Relaxed structures: Hg0.125Mg0.875S/Hg0.3125Mg0.6875Se on InP(110)

Each layer is strained to the substrate's lattice, and an alloy is one quasirandom cell.

Bulk Hg0.125Mg0.875S, strained in its (110) plane (2 Hg, 14 Mg and 16 S atoms), relaxed in r2SCAN+rVV10:
32
Lattice="8.3226 0 0 0 11.77 0 0 0 7.7951" pbc="T T T"
S 2.082 4.512 1.043
S 6.242 4.46 0.976
Mg 4.172 5.87 0.976
Mg 8.313 5.87 0.976
S 2.158 10.265 0.977
S 6.153 10.25 0.98
Mg 4.162 11.745 0.991
Hg 8.311 11.69 1.001
S 4.162 1.514 2.924
Mg 2.087 2.914 2.923
Mg 6.228 2.942 2.926
S 4.167 7.386 2.928
S 8.318 7.396 2.924
Mg 2.084 8.776 2.939
Mg 6.239 8.775 2.94
S 8.317 1.565 3.003
S 2.085 4.524 4.791
S 6.238 4.467 4.872
Mg 4.172 5.868 4.869
Mg 8.311 5.869 4.869
S 2.087 10.325 4.871
S 6.239 10.316 4.867
Mg 4.165 11.737 4.856
Mg 8.322 11.698 4.857
S 4.247 1.451 6.82
S 8.25 1.498 6.754
Hg 2.099 2.905 6.81
Mg 6.234 2.952 6.819
S -0.001 7.389 6.819
S 4.163 7.378 6.815
Mg 2.084 8.778 6.805
Mg 6.239 8.777 6.804

A superlattice of the two layers (14 Hg, 50 Mg, 32 S and 32 Se atoms), relaxed in r2SCAN:
128
Lattice="8.3226 0 0 0 11.77 0 0 0 32.909" pbc="T T T"
S 6.236 4.444 0.986
Mg 4.172 5.835 1.009
Mg 8.312 5.828 0.997
S 2.162 10.231 0.967
S 6.152 10.226 0.954
Mg 4.158 11.696 1.001
Hg 8.319 11.652 1.013
S 2.087 4.503 1.052
S 4.161 1.476 2.918
Mg 2.093 2.888 2.912
Mg 6.23 2.896 2.916
S 4.17 7.37 2.931
S 8.316 7.375 2.918
Mg 2.085 8.747 2.927
Mg 6.239 8.754 2.917
S 0.001 1.543 3.01
S 2.086 4.505 4.775
S 6.245 10.289 4.848
Mg 4.168 11.696 4.848
S 6.237 4.438 4.855
Mg 4.176 5.848 4.864
Mg 8.309 5.85 4.86
S 2.083 10.297 4.858
Mg 8.321 11.685 4.856
S 4.25 1.42 6.806
S 8.246 1.476 6.754
Hg 2.098 2.885 6.799
Mg 6.233 2.932 6.809
S 4.163 7.355 6.81
S 8.318 7.366 6.811
Mg 2.085 8.755 6.792
Mg 6.235 8.759 6.79
S 6.24 4.434 8.765
S 2.083 4.497 8.83
Mg 4.174 5.857 8.773
Mg 8.309 5.855 8.769
S 2.162 10.237 8.76
S 6.146 10.224 8.765
Mg 4.16 11.723 8.776
Hg 8.31 11.66 8.796
S 4.159 1.48 10.713
Mg 2.091 2.899 10.709
Mg 6.227 2.907 10.713
S 4.167 7.367 10.726
S 8.314 7.382 10.714
Mg 2.085 8.754 10.722
Mg 6.234 8.759 10.729
S 8.322 1.542 10.796
S 2.082 4.525 12.559
S 6.238 4.452 12.644
Mg 4.162 11.689 12.643
Mg 4.175 5.848 12.663
Mg 8.307 5.85 12.654
S 2.081 10.294 12.655
S 6.242 10.291 12.661
Mg 8.321 11.682 12.653
S 4.239 1.495 14.529
S 8.246 1.492 14.529
Hg 2.076 2.914 14.584
Mg 6.246 2.926 14.574
S 4.165 7.358 14.61
S 8.319 7.352 14.612
Mg 2.08 8.718 14.557
Mg 6.243 8.731 14.57
Mg 4.186 5.953 16.625
Mg 8.298 5.953 16.638
Se 2.087 10.229 16.634
Hg 4.186 0.093 16.677
Hg 8.297 0.065 16.66
Se 6.24 4.418 16.663
Se 2.083 4.498 16.74
Se 6.236 10.157 16.702
Se 8.313 1.595 18.826
Mg 2.098 3.022 18.833
Mg 6.223 3.055 18.842
Se 4.264 7.255 18.832
Se 8.24 7.273 18.843
Se 4.168 1.539 18.916
Hg 2.097 8.801 18.877
Mg 6.246 8.846 18.876
Se 2.083 4.514 20.911
Mg 4.163 0.042 20.995
Hg 8.281 0.038 20.987
Se 6.243 4.422 21.017
Mg 4.189 5.929 21.014
Mg 8.299 5.927 21.018
Se 6.149 10.217 21.021
Se 2.133 10.283 21.088
Se 4.237 1.49 23.103
Se 8.266 1.558 23.165
Hg 2.113 3.084 23.157
Mg 6.226 3.06 23.179
Se 4.164 7.319 23.167
Se 8.313 7.326 23.17
Mg 2.079 8.792 23.167
Mg 6.237 8.816 23.165
Hg 8.305 0.054 25.341
Se 6.238 4.419 25.342
Mg 4.185 5.932 25.325
Mg 8.301 5.929 25.331
Se 2.087 10.219 25.292
Se 6.239 10.156 25.34
Hg 4.181 0.08 25.356
Se 2.087 4.5 25.417
Se 8.316 1.593 27.499
Mg 2.1 3.013 27.501
Mg 6.226 3.046 27.515
Se 4.267 7.263 27.504
Se 8.241 7.274 27.514
Hg 2.098 8.801 27.542
Mg 6.249 8.851 27.523
Se 4.17 1.538 27.581
Se 2.087 4.5 29.589
Hg 8.282 0.039 29.653
Mg 4.17 0.057 29.666
Se 6.245 4.413 29.695
Mg 4.191 5.929 29.678
Mg 8.302 5.93 29.688
Se 6.15 10.22 29.672
Se 2.14 10.291 29.751
Se 4.249 1.425 31.828
Se 8.264 1.545 31.845
Hg 2.134 3.053 31.828
Se 4.16 7.326 31.821
Se 8.316 7.354 31.824
Mg 6.229 8.846 31.842
Mg 6.21 3.062 31.871
Mg 2.085 8.834 31.862
